Relaxed structures from a DFT study of S at the Σ9 (111)/(-1-15)[1-10] asymmetric tilt grain boundary in fcc Cu

They can include metastable forms and reference structures, such as a clean host or a free molecule. Learned potentials proposed many of the starting structures, and made any amorphous part.

A periodic cell (Cu215S), relaxed in r2SCAN with the first 36 atoms held:
216
Lattice="7.5851 0 0 0 13.1378 0 0 6.1468 25.0538" pbc="T T T"
Cu 1.896 10.55 0.314
Cu 4.425 10.55 0.314
Cu 6.953 10.55 0.314
Cu 0.632 3.901 0.611
Cu 3.16 3.901 0.611
Cu 5.689 3.901 0.611
Cu 0.632 8.397 0.719
Cu 3.16 8.397 0.719
Cu 5.689 8.397 0.719
Cu 0.632 12.744 0.746
Cu 3.16 12.744 0.746
Cu 5.689 12.744 0.746
Cu 1.896 1.789 0.836
Cu 4.425 1.789 0.836
Cu 6.953 1.789 0.836
Cu 1.896 6.117 0.781
Cu 4.425 6.117 0.781
Cu 6.953 6.117 0.781
Cu 0.632 15.671 23.063
Cu 3.16 15.671 23.063
Cu 5.689 15.671 23.063
Cu 1.896 9.427 23.231
Cu 4.425 9.427 23.231
Cu 6.953 9.427 23.231
Cu 0.632 18.055 23.549
Cu 3.16 18.055 23.549
Cu 5.689 18.055 23.549
Cu 0.632 11.553 23.761
Cu 3.16 11.553 23.761
Cu 5.689 11.553 23.761
Cu 0.632 7.413 23.896
Cu 3.16 7.413 23.896
Cu 5.689 7.413 23.896
Cu 1.896 13.727 23.872
Cu 4.425 13.727 23.872
Cu 6.953 13.727 23.872
Cu 0.636 9.907 2.618
Cu 3.165 9.907 2.618
Cu 5.693 9.907 2.62
Cu 1.899 12.036 2.741
Cu 4.428 12.037 2.743
Cu 6.955 12.037 2.744
Cu 0.635 1.088 2.831
Cu 3.165 1.088 2.831
Cu 5.692 1.089 2.833
Cu 1.901 3.301 2.78
Cu 4.431 3.301 2.786
Cu 6.955 3.301 2.785
Cu 0.636 5.451 2.802
Cu 3.164 5.451 2.802
Cu 5.692 5.451 2.804
Cu 1.899 7.675 2.755
Cu 4.429 7.676 2.754
Cu 6.957 7.676 2.755
Cu 1.906 9.162 4.739
Cu 4.434 9.165 4.744
Cu 6.962 9.164 4.744
Cu 0.641 6.957 4.804
Cu 3.17 6.957 4.802
Cu 5.698 6.959 4.803
Cu 0.639 11.327 4.781
Cu 3.17 11.326 4.782
Cu 5.697 11.327 4.786
Cu 1.905 13.517 4.836
Cu 4.434 13.517 4.839
Cu 6.961 13.518 4.84
Cu 0.641 2.576 4.854
Cu 3.171 2.576 4.853
Cu 5.699 2.574 4.868
Cu 1.906 4.752 4.871
Cu 4.435 4.753 4.872
Cu 6.962 4.753 4.872
Cu 0.643 8.439 6.83
Cu 3.173 8.44 6.829
Cu 5.7 8.442 6.83
Cu 1.907 10.594 6.833
Cu 0.645 12.802 6.849
Cu 3.171 12.801 6.847
Cu 1.909 1.862 6.907
Cu 4.437 1.857 6.923
Cu 6.968 1.858 6.925
Cu 0.639 4.028 6.947
Cu 3.178 4.027 6.947
Cu 4.436 6.25 6.863
Cu 1.907 6.25 6.863
Cu 6.963 6.251 6.864
Cu 4.439 10.607 6.853
Cu 6.962 10.607 6.854
Cu 5.699 12.806 6.853
Cu 5.702 4.028 6.954
Cu 1.913 12.043 8.83
Cu 0.64 5.543 8.9
Cu 3.18 5.543 8.9
Cu 5.703 5.55 8.9
Cu 1.912 7.744 8.904
Cu 4.438 7.749 8.902
Cu 6.97 7.75 8.902
Cu 4.442 12.099 8.864
Cu 6.969 12.098 8.864
Cu 0.639 14.262 8.927
Cu 3.188 14.263 8.918
Cu 1.911 3.319 9.03
Cu 0.648 9.879 8.951
Cu 3.177 9.88 8.951
Cu 5.705 9.884 8.957
Cu 5.706 14.286 8.966
Cu 4.445 3.288 9.085
Cu 6.966 3.286 9.091
Cu 1.909 4.887 10.893
Cu 4.451 4.871 10.91
Cu 6.957 4.872 10.912
Cu 0.646 7.122 10.936
Cu 3.177 7.119 10.935
Cu 5.704 7.109 10.934
Cu 0.646 11.428 10.854
Cu 3.18 11.431 10.854
Cu 5.705 11.472 10.861
S 1.924 14.232 10.891
Cu 4.434 13.654 10.992
Cu 6.962 13.65 10.996
Cu 1.916 9.34 11.189
Cu 4.454 9.333 11.184
Cu 6.959 9.334 11.183
Cu 5.707 15.863 11.525
Cu 0.609 2.878 11.69
Cu 3.219 2.887 11.695
Cu 0.644 5.497 12.858
Cu 3.17 5.495 12.858
Cu 5.7 5.532 12.869
Cu 1.914 11.799 12.874
Cu 4.439 11.859 12.867
Cu 6.974 11.854 12.869
Cu 1.907 7.705 13.018
Cu 4.429 7.711 13.022
Cu 6.968 7.713 13.021
Cu 1.916 14.324 13.242
Cu 4.473 14.372 13.293
Cu 6.949 14.368 13.294
Cu 0.641 9.838 13.597
Cu 3.184 9.839 13.599
Cu 5.704 9.845 13.603
Cu 4.445 3.626 13.842
Cu 6.957 3.623 13.84
Cu 1.909 3.616 13.863
Cu 0.652 12.714 14.73
Cu 3.175 12.714 14.731
Cu 5.705 12.709 14.746
Cu 1.905 6.071 14.857
Cu 4.43 6.073 14.86
Cu 6.964 6.074 14.86
Cu 1.913 8.472 15.336
Cu 4.442 8.472 15.339
Cu 6.97 8.472 15.338
Cu 0.652 15.105 15.31
Cu 3.172 15.104 15.309
Cu 5.705 15.113 15.345
Cu 1.91 10.868 15.789
Cu 4.436 10.867 15.787
Cu 6.967 10.867 15.785
Cu 0.639 4.324 16.01
Cu 3.168 4.323 16.01
Cu 5.698 4.326 16.005
Cu 1.909 13.401 16.742
Cu 4.435 13.404 16.74
Cu 6.97 13.404 16.739
Cu 0.644 6.848 16.832
Cu 3.17 6.848 16.832
Cu 5.699 6.851 16.832
Cu 0.643 9.249 17.366
Cu 3.173 9.249 17.366
Cu 5.7 9.252 17.367
Cu 1.905 15.806 17.394
Cu 4.429 15.809 17.398
Cu 6.967 15.809 17.398
Cu 0.639 11.626 17.912
Cu 3.168 11.626 17.911
Cu 5.696 11.628 17.913
Cu 4.432 5.104 18.048
Cu 6.958 5.105 18.049
Cu 1.902 5.103 18.052
Cu 0.641 14.139 18.786
Cu 3.169 14.139 18.786
Cu 5.698 14.14 18.785
Cu 1.904 7.598 18.882
Cu 4.433 7.597 18.883
Cu 6.962 7.598 18.883
Cu 1.901 9.972 19.428
Cu 4.428 9.972 19.43
Cu 6.958 9.973 19.429
Cu 0.638 16.569 19.436
Cu 3.166 16.569 19.435
Cu 5.696 16.569 19.431
Cu 4.428 12.371 19.949
Cu 6.957 12.371 19.95
Cu 1.9 12.37 19.95
Cu 0.634 5.832 20.076
Cu 3.164 5.832 20.075
Cu 5.692 5.832 20.077
Cu 1.903 14.937 20.845
Cu 4.432 14.938 20.847
Cu 6.959 14.939 20.848
Cu 0.637 8.37 21.021
Cu 3.164 8.37 21.021
Cu 5.693 8.37 21.02
Cu 0.631 10.757 21.458
Cu 3.159 10.757 21.459
Cu 5.688 10.757 21.457
Cu 1.897 17.272 21.515
Cu 4.426 17.273 21.513
Cu 6.953 17.274 21.513
Cu 0.637 13.156 21.9
Cu 3.166 13.156 21.9
Cu 5.693 13.155 21.899
Cu 1.897 6.525 22.054
Cu 4.425 6.526 22.055
Cu 6.954 6.526 22.055

A periodic cell (Cu215S), relaxed in r2SCAN with the first 36 atoms held:
216
Lattice="7.5851 0 0 0 13.1378 0 0 6.1468 25.0538" pbc="T T T"
Cu 1.896 10.55 0.314
Cu 4.425 10.55 0.314
Cu 6.953 10.55 0.314
Cu 0.632 3.901 0.611
Cu 3.16 3.901 0.611
Cu 5.689 3.901 0.611
Cu 0.632 8.397 0.719
Cu 3.16 8.397 0.719
Cu 5.689 8.397 0.719
Cu 0.632 12.744 0.746
Cu 3.16 12.744 0.746
Cu 5.689 12.744 0.746
Cu 1.896 1.789 0.836
Cu 4.425 1.789 0.836
Cu 6.953 1.789 0.836
Cu 1.896 6.117 0.781
Cu 4.425 6.117 0.781
Cu 6.953 6.117 0.781
Cu 0.632 15.671 23.063
Cu 3.16 15.671 23.063
Cu 5.689 15.671 23.063
Cu 1.896 9.427 23.231
Cu 4.425 9.427 23.231
Cu 6.953 9.427 23.231
Cu 0.632 18.055 23.549
Cu 3.16 18.055 23.549
Cu 5.689 18.055 23.549
Cu 0.632 11.553 23.761
Cu 3.16 11.553 23.761
Cu 5.689 11.553 23.761
Cu 0.632 7.413 23.896
Cu 3.16 7.413 23.896
Cu 5.689 7.413 23.896
Cu 1.896 13.727 23.872
Cu 4.425 13.727 23.872
Cu 6.953 13.727 23.872
Cu 0.636 9.889 2.618
Cu 3.165 9.889 2.621
Cu 5.692 9.888 2.622
Cu 1.9 12.019 2.735
Cu 4.428 12.019 2.734
Cu 6.956 12.019 2.734
Cu 0.636 1.071 2.834
Cu 3.164 1.071 2.834
Cu 5.692 1.071 2.834
Cu 1.903 3.281 2.791
Cu 4.431 3.282 2.79
Cu 6.958 3.281 2.791
Cu 0.636 5.429 2.802
Cu 3.164 5.43 2.803
Cu 5.692 5.43 2.804
Cu 1.9 7.652 2.757
Cu 4.428 7.654 2.759
Cu 6.957 7.653 2.758
Cu 1.905 9.131 4.733
Cu 4.433 9.132 4.742
Cu 6.962 9.132 4.735
Cu 0.641 6.915 4.81
Cu 3.169 6.916 4.814
Cu 5.698 6.916 4.814
Cu 0.64 11.301 4.77
Cu 3.169 11.301 4.771
Cu 5.696 11.302 4.77
Cu 1.905 13.485 4.841
Cu 4.433 13.487 4.839
Cu 6.961 13.486 4.841
Cu 0.642 2.542 4.866
Cu 3.171 2.543 4.869
Cu 5.698 2.543 4.87
Cu 1.905 4.717 4.879
Cu 4.433 4.718 4.88
Cu 6.961 4.716 4.879
Cu 0.641 8.385 6.81
Cu 3.169 8.387 6.818
Cu 5.698 8.387 6.819
Cu 1.909 10.569 6.819
Cu 4.434 10.572 6.826
Cu 6.96 10.57 6.821
Cu 1.906 1.808 6.928
Cu 4.435 1.808 6.931
Cu 6.964 1.809 6.929
Cu 1.905 6.181 6.888
Cu 4.432 6.185 6.892
Cu 6.961 6.182 6.889
Cu 0.642 12.762 6.856
Cu 3.175 12.765 6.856
Cu 5.697 12.765 6.856
Cu 0.641 3.971 6.961
Cu 3.17 3.975 6.966
Cu 5.698 3.975 6.967
Cu 0.646 5.44 8.947
Cu 1.911 7.665 8.883
Cu 4.438 7.676 8.898
Cu 6.966 7.665 8.883
Cu 0.647 9.833 8.867
Cu 3.185 9.837 8.887
Cu 5.693 9.837 8.889
Cu 1.921 12.046 8.853
Cu 4.441 12.047 8.875
Cu 6.96 12.047 8.855
Cu 3.175 5.449 8.955
Cu 5.7 5.448 8.955
Cu 0.647 14.228 8.975
Cu 3.173 14.232 8.973
Cu 5.707 14.232 8.974
Cu 1.91 3.22 9.087
Cu 4.439 3.221 9.089
Cu 6.967 3.22 9.089
Cu 0.654 11.33 10.816
Cu 0.649 6.973 10.913
Cu 3.184 6.981 10.925
Cu 5.701 6.979 10.924
Cu 3.175 11.311 10.872
Cu 5.719 11.311 10.874
Cu 1.911 4.706 11.005
Cu 4.439 4.703 11.009
Cu 6.969 4.706 11.006
Cu 1.933 9.176 10.959
Cu 6.965 9.174 10.96
Cu 1.914 13.493 10.969
Cu 4.443 13.508 10.962
Cu 6.971 13.491 10.972
Cu 4.448 9.206 11.103
Cu 0.648 15.693 11.4
Cu 3.172 15.689 11.396
Cu 5.707 15.692 11.399
Cu 0.644 5.544 12.906
Cu 5.704 5.55 12.907
Cu 3.166 5.551 12.907
Cu 1.888 11.84 12.865
Cu 7.004 11.835 12.87
Cu 4.446 11.866 12.855
Cu 1.934 7.727 12.965
Cu 4.434 7.717 13.014
Cu 6.936 7.721 12.967
Cu 1.913 14.332 13.219
Cu 6.975 14.334 13.22
Cu 4.442 14.355 13.218
S 0.637 9.601 13.629
Cu 3.213 9.863 13.553
Cu 5.667 9.864 13.562
Cu 1.908 3.584 13.684
Cu 4.436 3.603 13.699
Cu 6.962 3.588 13.69
Cu 3.173 12.73 14.714
Cu 5.714 12.728 14.715
Cu 0.652 12.782 14.745
Cu 1.905 6.135 14.876
Cu 4.434 6.115 14.882
Cu 6.961 6.128 14.878
Cu 4.438 8.51 15.333
Cu 3.177 15.129 15.26
Cu 5.703 15.128 15.26
Cu 0.649 15.158 15.266
Cu 1.936 8.542 15.361
Cu 6.939 8.537 15.363
Cu 4.439 10.896 15.78
Cu 0.641 4.347 15.93
Cu 3.168 4.328 15.925
Cu 5.698 4.328 15.928
Cu 1.924 10.965 15.889
Cu 6.956 10.961 15.886
Cu 1.917 13.444 16.726
Cu 4.441 13.433 16.709
Cu 6.965 13.441 16.726
Cu 0.643 6.899 16.844
Cu 3.166 6.897 16.84
Cu 5.702 6.895 16.841
Cu 0.644 9.296 17.392
Cu 3.178 9.291 17.384
Cu 5.695 9.292 17.383
Cu 1.908 15.838 17.353
Cu 4.436 15.832 17.352
Cu 6.963 15.836 17.353
Cu 3.183 11.673 17.942
Cu 5.686 11.671 17.941
Cu 1.903 5.116 18.005
Cu 4.43 5.121 17.999
Cu 6.959 5.115 18.003
Cu 0.642 11.68 17.952
Cu 0.644 14.173 18.768
Cu 3.173 14.167 18.764
Cu 5.7 14.166 18.763
Cu 1.905 7.625 18.897
Cu 4.432 7.625 18.894
Cu 6.961 7.625 18.897
Cu 1.904 9.999 19.447
Cu 4.431 9.997 19.445
Cu 6.957 10 19.446
Cu 0.638 16.586 19.409
Cu 3.168 16.586 19.408
Cu 5.693 16.585 19.407
Cu 1.904 12.408 19.963
Cu 4.432 12.407 19.965
Cu 6.957 12.408 19.962
Cu 0.635 5.839 20.052
Cu 3.164 5.839 20.053
Cu 5.691 5.838 20.053
Cu 4.432 14.949 20.829
Cu 1.905 14.953 20.832
Cu 6.959 14.954 20.832
Cu 0.636 8.385 21.033
Cu 3.164 8.384 21.035
Cu 5.693 8.383 21.034
Cu 0.632 10.777 21.463
Cu 3.161 10.775 21.464
Cu 5.689 10.775 21.464
Cu 1.896 17.279 21.503
Cu 4.426 17.278 21.502
Cu 6.954 17.28 21.502
Cu 0.638 13.179 21.905
Cu 3.166 13.177 21.907
Cu 5.695 13.177 21.908
Cu 1.896 6.526 22.046
Cu 4.425 6.527 22.045
Cu 6.954 6.526 22.045

A periodic cell (Cu215S), relaxed in r2SCAN with the first 36 atoms held:
216
Lattice="7.5851 0 0 0 13.1378 0 0 6.1468 25.0538" pbc="T T T"
Cu 1.896 10.55 0.314
Cu 4.425 10.55 0.314
Cu 6.953 10.55 0.314
Cu 0.632 3.901 0.611
Cu 3.16 3.901 0.611
Cu 5.689 3.901 0.611
Cu 0.632 8.397 0.719
Cu 3.16 8.397 0.719
Cu 5.689 8.397 0.719
Cu 0.632 12.744 0.746
Cu 3.16 12.744 0.746
Cu 5.689 12.744 0.746
Cu 1.896 1.789 0.836
Cu 4.425 1.789 0.836
Cu 6.953 1.789 0.836
Cu 1.896 6.117 0.781
Cu 4.425 6.117 0.781
Cu 6.953 6.117 0.781
Cu 0.632 15.671 23.063
Cu 3.16 15.671 23.063
Cu 5.689 15.671 23.063
Cu 1.896 9.427 23.231
Cu 4.425 9.427 23.231
Cu 6.953 9.427 23.231
Cu 0.632 18.055 23.549
Cu 3.16 18.055 23.549
Cu 5.689 18.055 23.549
Cu 0.632 11.553 23.761
Cu 3.16 11.553 23.761
Cu 5.689 11.553 23.761
Cu 0.632 7.413 23.896
Cu 3.16 7.413 23.896
Cu 5.689 7.413 23.896
Cu 1.896 13.727 23.872
Cu 4.425 13.727 23.872
Cu 6.953 13.727 23.872
Cu 0.636 9.899 2.62
Cu 3.166 9.898 2.623
Cu 5.691 9.898 2.623
Cu 1.9 12.03 2.742
Cu 4.428 12.029 2.74
Cu 6.956 12.03 2.741
Cu 0.636 1.081 2.834
Cu 3.163 1.081 2.835
Cu 5.692 1.081 2.835
Cu 1.902 3.291 2.789
Cu 4.429 3.292 2.789
Cu 6.958 3.292 2.79
Cu 0.636 5.441 2.807
Cu 3.164 5.441 2.807
Cu 5.693 5.44 2.807
Cu 1.901 7.662 2.762
Cu 4.428 7.663 2.761
Cu 6.956 7.662 2.76
Cu 1.905 9.148 4.742
Cu 4.434 9.146 4.747
Cu 6.962 9.147 4.742
Cu 0.641 6.935 4.817
Cu 3.171 6.933 4.821
Cu 5.696 6.933 4.82
Cu 0.64 11.316 4.78
Cu 3.17 11.315 4.779
Cu 5.697 11.315 4.779
Cu 1.904 13.505 4.844
Cu 4.433 13.503 4.842
Cu 6.962 13.504 4.844
Cu 0.642 2.56 4.866
Cu 3.17 2.561 4.868
Cu 5.698 2.561 4.868
Cu 1.905 4.735 4.882
Cu 4.432 4.734 4.884
Cu 6.962 4.736 4.882
Cu 0.643 8.409 6.83
Cu 3.167 8.409 6.828
Cu 5.704 8.409 6.828
Cu 1.906 10.587 6.837
Cu 4.435 10.586 6.839
Cu 6.962 10.587 6.838
Cu 1.907 1.835 6.928
Cu 4.436 1.832 6.924
Cu 6.965 1.835 6.928
Cu 1.905 6.21 6.895
Cu 4.435 6.207 6.901
Cu 6.963 6.211 6.896
Cu 0.643 12.784 6.858
Cu 3.172 12.784 6.858
Cu 5.7 12.784 6.859
Cu 0.642 4.001 6.968
Cu 3.169 4 6.97
Cu 5.699 4 6.97
Cu 1.909 7.702 8.915
Cu 4.442 7.711 8.892
Cu 6.973 7.702 8.915
Cu 0.646 9.858 8.912
Cu 3.175 9.854 8.916
Cu 5.704 9.854 8.917
Cu 1.913 12.068 8.865
Cu 4.441 12.069 8.866
Cu 6.968 12.068 8.865
Cu 0.649 5.484 8.957
Cu 3.171 5.484 8.96
Cu 5.708 5.486 8.961
Cu 0.649 14.252 8.964
Cu 3.178 14.256 8.963
Cu 5.705 14.256 8.965
Cu 4.439 3.246 9.081
Cu 1.91 3.251 9.093
Cu 6.969 3.251 9.093
Cu 0.652 7.032 10.949
Cu 3.194 7.05 10.924
Cu 5.695 7.05 10.926
Cu 0.652 11.357 10.861
Cu 3.178 11.355 10.862
Cu 5.709 11.356 10.862
Cu 1.917 4.739 10.998
Cu 4.443 4.741 10.988
Cu 6.967 4.738 10.996
Cu 1.925 13.524 10.959
Cu 4.444 13.537 10.96
Cu 6.967 13.523 10.958
Cu 1.912 9.249 11.096
Cu 6.975 9.249 11.1
Cu 4.443 9.26 11.112
Cu 0.649 15.665 11.319
Cu 3.177 15.724 11.399
Cu 5.707 15.721 11.396
S 0.64 5.522 12.917
Cu 3.214 5.582 12.889
Cu 5.665 5.581 12.891
Cu 1.913 11.876 12.853
Cu 4.442 11.87 12.852
Cu 6.972 11.879 12.853
Cu 1.942 7.799 13.016
Cu 4.443 7.765 13.024
Cu 6.947 7.794 13.018
Cu 1.909 14.376 13.21
Cu 4.444 14.361 13.217
Cu 6.976 14.373 13.21
Cu 0.648 9.892 13.598
Cu 3.179 9.894 13.604
Cu 5.705 9.893 13.602
Cu 1.917 3.614 13.712
Cu 4.434 3.611 13.711
Cu 6.95 3.609 13.71
Cu 0.649 12.743 14.714
Cu 3.176 12.743 14.713
Cu 5.708 12.743 14.713
Cu 1.912 6.118 14.87
Cu 4.437 6.117 14.882
Cu 6.961 6.115 14.873
Cu 1.911 8.518 15.341
Cu 4.44 8.516 15.342
Cu 6.968 8.517 15.342
Cu 0.645 15.147 15.264
Cu 3.169 15.14 15.261
Cu 5.707 15.141 15.261
Cu 1.909 10.911 15.787
Cu 4.439 10.906 15.779
Cu 6.967 10.911 15.789
Cu 0.643 4.331 16.001
Cu 3.17 4.333 15.952
Cu 5.702 4.332 15.952
Cu 1.907 13.433 16.71
Cu 4.438 13.44 16.704
Cu 6.967 13.435 16.71
Cu 0.645 6.881 16.84
Cu 3.167 6.883 16.834
Cu 5.707 6.881 16.834
Cu 0.643 9.284 17.369
Cu 3.171 9.287 17.368
Cu 5.698 9.285 17.37
Cu 1.91 15.824 17.368
Cu 4.434 15.829 17.362
Cu 6.958 15.824 17.368
Cu 0.64 11.661 17.911
Cu 3.17 11.664 17.907
Cu 5.695 11.663 17.907
Cu 1.909 5.116 18.025
Cu 4.433 5.115 18.017
Cu 6.957 5.117 18.025
Cu 0.641 14.158 18.764
Cu 3.17 14.156 18.762
Cu 5.697 14.156 18.763
Cu 1.906 7.623 18.888
Cu 4.435 7.618 18.877
Cu 6.962 7.623 18.887
Cu 1.902 9.996 19.429
Cu 4.429 9.993 19.432
Cu 6.956 9.997 19.429
Cu 0.638 16.582 19.415
Cu 3.167 16.58 19.415
Cu 5.694 16.581 19.415
Cu 1.901 12.394 19.949
Cu 4.429 12.392 19.949
Cu 6.957 12.395 19.949
Cu 0.636 5.841 20.058
Cu 3.165 5.839 20.061
Cu 5.692 5.84 20.061
Cu 1.902 14.947 20.831
Cu 4.431 14.946 20.829
Cu 6.959 14.947 20.83
Cu 0.639 8.384 21.024
Cu 3.169 8.38 21.019
Cu 5.694 8.382 21.023
Cu 0.628 10.77 21.457
Cu 3.155 10.768 21.457
Cu 5.686 10.77 21.457
Cu 1.897 17.277 21.507
Cu 4.425 17.276 21.506
Cu 6.954 17.277 21.506
Cu 0.636 13.17 21.9
Cu 3.165 13.169 21.901
Cu 5.693 13.17 21.901
Cu 1.897 6.529 22.046
Cu 4.426 6.529 22.048
Cu 6.955 6.53 22.046

A periodic cell (Cu215S), relaxed in r2SCAN with the first 36 atoms held:
216
Lattice="7.5851 0 0 0 13.1378 0 0 6.1468 25.0538" pbc="T T T"
Cu 1.896 10.55 0.314
Cu 4.425 10.55 0.314
Cu 6.953 10.55 0.314
Cu 0.632 3.901 0.611
Cu 3.16 3.901 0.611
Cu 5.689 3.901 0.611
Cu 0.632 8.397 0.719
Cu 3.16 8.397 0.719
Cu 5.689 8.397 0.719
Cu 0.632 12.744 0.746
Cu 3.16 12.744 0.746
Cu 5.689 12.744 0.746
Cu 1.896 1.789 0.836
Cu 4.425 1.789 0.836
Cu 6.953 1.789 0.836
Cu 1.896 6.117 0.781
Cu 4.425 6.117 0.781
Cu 6.953 6.117 0.781
Cu 0.632 15.671 23.063
Cu 3.16 15.671 23.063
Cu 5.689 15.671 23.063
Cu 1.896 9.427 23.231
Cu 4.425 9.427 23.231
Cu 6.953 9.427 23.231
Cu 0.632 18.055 23.549
Cu 3.16 18.055 23.549
Cu 5.689 18.055 23.549
Cu 0.632 11.553 23.761
Cu 3.16 11.553 23.761
Cu 5.689 11.553 23.761
Cu 0.632 7.413 23.896
Cu 3.16 7.413 23.896
Cu 5.689 7.413 23.896
Cu 1.896 13.727 23.872
Cu 4.425 13.727 23.872
Cu 6.953 13.727 23.872
Cu 0.636 9.893 2.623
Cu 3.164 9.895 2.623
Cu 5.693 9.896 2.623
Cu 1.899 12.022 2.742
Cu 4.427 12.024 2.743
Cu 6.956 12.023 2.741
Cu 0.635 1.072 2.833
Cu 3.163 1.073 2.833
Cu 5.692 1.073 2.834
Cu 1.902 3.289 2.781
Cu 4.43 3.288 2.785
Cu 6.959 3.289 2.781
Cu 0.636 5.438 2.798
Cu 3.164 5.44 2.797
Cu 5.693 5.44 2.797
Cu 1.9 7.664 2.758
Cu 4.428 7.666 2.757
Cu 6.956 7.664 2.759
Cu 1.905 9.143 4.747
Cu 4.434 9.146 4.746
Cu 6.962 9.143 4.748
Cu 0.64 6.933 4.806
Cu 3.171 6.935 4.807
Cu 5.696 6.935 4.808
Cu 0.64 11.302 4.782
Cu 3.169 11.306 4.786
Cu 5.696 11.306 4.786
Cu 1.904 13.489 4.844
Cu 4.432 13.492 4.848
Cu 6.96 13.489 4.845
Cu 0.642 2.552 4.851
Cu 3.169 2.552 4.853
Cu 5.699 2.553 4.854
Cu 1.906 4.733 4.864
Cu 4.433 4.737 4.858
Cu 6.96 4.733 4.864
Cu 0.643 8.403 6.826
Cu 3.174 8.408 6.828
Cu 5.699 8.409 6.829
Cu 1.911 1.819 6.907
Cu 4.436 1.822 6.914
Cu 6.963 1.819 6.908
Cu 0.644 3.999 6.925
Cu 3.185 4 6.925
Cu 5.689 4.001 6.926
Cu 1.909 6.213 6.873
Cu 4.436 6.213 6.878
Cu 6.962 6.213 6.874
Cu 1.909 10.577 6.852
Cu 4.436 10.582 6.853
Cu 6.964 10.577 6.852
Cu 0.644 12.756 6.861
Cu 3.173 12.769 6.873
Cu 5.699 12.768 6.873
Cu 0.648 5.479 8.916
Cu 3.178 5.475 8.924
Cu 5.703 5.474 8.926
Cu 1.914 7.697 8.899
Cu 4.441 7.692 8.903
Cu 6.968 7.698 8.899
Cu 0.648 9.841 8.927
Cu 3.18 9.843 8.93
Cu 5.701 9.844 8.932
Cu 1.914 12.046 8.897
Cu 6.97 12.046 8.898
Cu 4.442 12.052 8.897
Cu 0.649 14.223 8.917
Cu 1.931 3.263 8.983
Cu 6.956 3.263 8.984
Cu 3.179 14.242 8.961
Cu 5.704 14.242 8.961
Cu 4.443 3.232 9.075
Cu 1.911 4.745 10.938
Cu 6.97 4.742 10.94
Cu 0.649 6.995 10.923
Cu 3.182 6.998 10.925
Cu 5.702 7.002 10.925
Cu 0.65 11.312 10.912
Cu 3.175 11.325 10.911
Cu 5.71 11.326 10.911
Cu 4.441 4.73 10.968
Cu 1.932 13.489 10.973
Cu 4.441 13.517 10.977
Cu 6.949 13.488 10.975
Cu 1.915 9.201 11.094
Cu 4.442 9.216 11.109
Cu 6.972 9.203 11.095
Cu 3.199 15.726 11.383
Cu 5.683 15.732 11.398
S 0.649 15.422 11.586
Cu 0.644 5.541 12.882
Cu 3.16 5.511 12.87
Cu 5.71 5.51 12.87
Cu 1.912 11.863 12.912
Cu 4.441 11.865 12.904
Cu 6.971 11.859 12.914
Cu 1.911 7.707 13.002
Cu 4.437 7.691 13.002
Cu 6.96 7.707 13.003
Cu 4.445 14.362 13.237
Cu 1.951 14.386 13.294
Cu 6.936 14.387 13.294
Cu 0.648 9.829 13.521
Cu 3.181 9.829 13.522
Cu 5.699 9.83 13.525
Cu 4.436 3.598 13.75
Cu 1.918 3.672 13.911
Cu 6.954 3.671 13.908
Cu 0.649 12.758 14.763
Cu 3.177 12.759 14.756
Cu 5.706 12.759 14.756
Cu 1.908 6.092 14.866
Cu 4.434 6.08 14.853
Cu 6.96 6.091 14.866
Cu 1.913 8.493 15.307
Cu 4.441 8.488 15.307
Cu 6.97 8.492 15.308
Cu 0.647 15.14 15.341
Cu 3.187 15.14 15.326
Cu 5.692 15.14 15.325
Cu 1.909 10.881 15.745
Cu 4.436 10.885 15.744
Cu 6.964 10.88 15.743
Cu 3.181 4.344 16.017
Cu 5.686 4.344 16.017
Cu 0.641 4.353 16.033
Cu 0.643 6.876 16.827
Cu 3.173 6.87 16.823
Cu 5.699 6.869 16.823
Cu 1.911 13.432 16.755
Cu 4.437 13.431 16.757
Cu 6.963 13.433 16.755
Cu 0.642 9.271 17.343
Cu 3.172 9.268 17.343
Cu 5.698 9.267 17.343
Cu 1.909 15.83 17.41
Cu 4.435 15.826 17.41
Cu 6.959 15.831 17.409
Cu 0.639 11.639 17.89
Cu 3.167 11.637 17.893
Cu 5.696 11.637 17.893
Cu 1.905 5.129 18.054
Cu 4.432 5.126 18.055
Cu 6.957 5.128 18.054
Cu 0.64 14.157 18.793
Cu 3.168 14.155 18.797
Cu 5.698 14.155 18.798
Cu 1.906 7.617 18.873
Cu 4.433 7.612 18.872
Cu 6.961 7.617 18.873
Cu 1.899 9.984 19.416
Cu 4.428 9.983 19.414
Cu 6.958 9.985 19.417
Cu 0.639 16.588 19.44
Cu 3.167 16.587 19.443
Cu 5.695 16.588 19.443
Cu 1.899 12.376 19.941
Cu 4.428 12.376 19.94
Cu 6.958 12.376 19.941
Cu 0.635 5.852 20.077
Cu 3.164 5.851 20.078
Cu 5.692 5.852 20.079
Cu 1.902 14.948 20.852
Cu 4.431 14.949 20.852
Cu 6.961 14.948 20.851
Cu 0.636 8.377 21.014
Cu 3.165 8.376 21.009
Cu 5.693 8.377 21.009
Cu 0.63 10.76 21.454
Cu 3.159 10.76 21.453
Cu 5.686 10.761 21.453
Cu 1.898 17.284 21.516
Cu 4.426 17.285 21.519
Cu 6.954 17.284 21.516
Cu 0.637 13.158 21.897
Cu 3.165 13.158 21.895
Cu 5.694 13.159 21.895
Cu 1.898 6.535 22.056
Cu 4.426 6.537 22.056
Cu 6.953 6.536 22.056
